Relaxed structures: Cmcm LaRh(010) on Pm-3m HoRh(110)

6 cells of LaRh(010) on 6 of HoRh(110), with [001] along [1-12]; the film is strained by +0.9% and −1.8% in the plane and +0.9% along its normal. The learned potential PET-MAD placed the film on the substrate, for up to three pairs of terminations. DFT then relaxed up to 6 Å on each side of the interface, with the rest of the substrate held and the rest of the film rigid, and the same atoms of each slab alone.

The interface (30 Ho, 24 La and 54 Rh atoms), relaxed in r2SCAN+rVV10:
108
Lattice="6.7485 4.7719 0 -6.7485 9.5438 0 0 0 34.56" pbc="T T F"
Ho -3.373 4.771 6.799
Ho 0.002 4.771 6.799
Ho 3.376 4.771 6.799
Ho -6.747 9.543 6.799
Ho -3.373 9.543 6.799
Ho 0.002 9.543 6.799
Rh 1.69 2.378 7.066
Rh -1.685 7.15 7.066
Rh 1.69 7.15 7.066
Rh 5.064 7.15 7.066
Rh -1.685 11.922 7.066
Rh 1.69 11.922 7.066
Rh -1.687 4.769 9.204
Rh 1.688 4.769 9.204
Rh 5.062 4.769 9.204
Rh -5.061 9.541 9.204
Rh -1.687 9.541 9.204
Rh 1.688 9.541 9.204
Ho 0.003 2.384 9.289
Ho -3.372 7.155 9.289
Ho 0.003 7.155 9.289
Ho 3.377 7.155 9.289
Ho -3.372 11.927 9.289
Ho 0.002 11.927 9.289
Ho 0 0 11.704
Rh -1.687 2.386 11.704
Rh 1.687 2.386 11.704
Ho -3.374 4.772 11.704
Ho 0 4.772 11.704
Ho 3.374 4.772 11.704
Rh -5.061 7.158 11.704
Rh -1.687 7.158 11.704
Rh 1.687 7.158 11.704
Ho -3.374 9.544 11.704
Ho 0 9.544 11.704
Rh -1.687 11.93 11.704
Ho -0.002 11.931 14.008
Ho -0.012 2.389 14.107
Ho 3.327 2.353 14.108
Rh 5.016 4.735 14.078
Rh -1.679 4.762 14.098
Rh 1.675 4.785 14.097
Ho -3.331 7.195 14.107
Ho 0.008 7.155 14.105
Ho 3.373 7.16 14.07
Rh -5.067 9.54 14.097
Rh -1.685 9.55 14.096
Rh 1.73 9.584 14.078
Rh -1.617 11.832 16.325
Rh 1.611 12.024 16.323
Ho 6.595 4.694 16.389
Rh 1.738 7.142 16.375
Rh 5.006 7.182 16.383
Ho 0.147 9.62 16.385
Rh 1.562 2.24 16.483
Ho 3.319 4.747 16.465
Ho -3.326 4.808 16.466
Ho -0.004 4.772 16.541
Rh -1.567 7.309 16.483
Ho -3.378 9.547 16.616
Rh -0.009 11.955 18.691
La -3.977 6.9 19.026
La -2.786 12.209 19.025
La -1.735 3.35 19.133
Rh 1.219 3.479 19.087
Rh 4.653 5.407 19.136
Rh -1.231 6.088 19.084
La 1.714 6.223 19.125
Rh 2.08 8.931 19.151
La 0.71 0.625 19.273
La -0.727 8.966 19.277
Rh -3.38 9.554 19.802
Rh 2.86 4.438 21.427
Rh -2.878 5.138 21.431
Rh -0.521 2.03 21.584
Rh 0.501 7.55 21.581
Rh -5.152 8.364 21.643
Rh -1.622 10.752 21.654
La 5.603 3.963 22.101
La -0.009 4.789 22.061
La 1.127 10.387 22.107
La 3.362 7.172 22.189
La 2.291 1.702 22.259
La -2.311 7.872 22.259
La -0.572 2.004 24.737
La 2.802 4.39 24.737
La -2.822 5.186 24.737
La 0.552 7.572 24.737
La -5.071 8.367 24.737
La -1.697 10.753 24.737
Rh 2.246 1.609 25.262
Rh 5.62 3.995 25.262
Rh -0.004 4.791 25.262
Rh 3.37 7.176 25.262
Rh -2.253 7.972 25.262
Rh 1.121 10.358 25.262
Rh 0.565 0.403 27.268
Rh 3.939 2.789 27.268
Rh -1.685 3.584 27.268
Rh 1.689 5.97 27.268
Rh -3.934 6.766 27.268
Rh -0.56 9.152 27.268
La 1.121 3.187 27.848
La 4.496 5.573 27.848
La -1.128 6.368 27.848
La 2.246 8.754 27.848
La -3.377 9.55 27.848
La -0.003 11.936 27.848

The strained slab of Cmcm LaRh(010) alone (24 La and 24 Rh atoms), relaxed in r2SCAN+rVV10:
48
Lattice="6.7485 4.7719 0 -6.7485 9.5438 0 0 0 22.4" pbc="T T F"
La 0.575 0.415 6.705
La 3.937 2.815 6.711
La -1.697 3.579 6.71
La 1.661 5.979 6.718
La -3.942 6.77 6.712
La -0.582 9.167 6.716
Rh 1.092 3.225 7.317
Rh 4.529 5.551 7.315
Rh -1.164 6.408 7.312
Rh 2.265 8.73 7.314
Rh -3.411 9.599 7.313
Rh 0.018 11.92 7.315
Rh -0.572 2.008 9.296
Rh 2.802 4.399 9.287
Rh -2.826 5.187 9.29
Rh 0.547 7.575 9.287
Rh -5.069 8.371 9.293
Rh -1.698 10.756 9.289
La 2.235 1.619 9.87
La 5.619 3.991 9.87
La -0.018 4.797 9.871
La 3.365 7.172 9.87
La -2.266 7.978 9.872
La 1.118 10.353 9.87
La -0.576 2.01 12.465
La 2.799 4.396 12.465
La -2.825 5.191 12.465
La 0.549 7.577 12.465
La -5.075 8.372 12.465
La -1.7 10.758 12.465
Rh 2.242 1.615 12.989
Rh 5.617 4.001 12.989
Rh -0.007 4.796 12.989
Rh 3.367 7.182 12.989
Rh -2.256 7.977 12.989
Rh 1.118 10.363 12.989
Rh 0.561 0.409 14.996
Rh 3.936 2.795 14.996
Rh -1.688 3.59 14.996
Rh 1.686 5.976 14.996
Rh -3.938 6.771 14.996
Rh -0.563 9.157 14.996
La 1.118 3.193 15.576
La 4.492 5.578 15.576
La -1.131 6.374 15.576
La 2.243 8.76 15.576
La -3.381 9.555 15.576
La -0.006 11.941 15.576
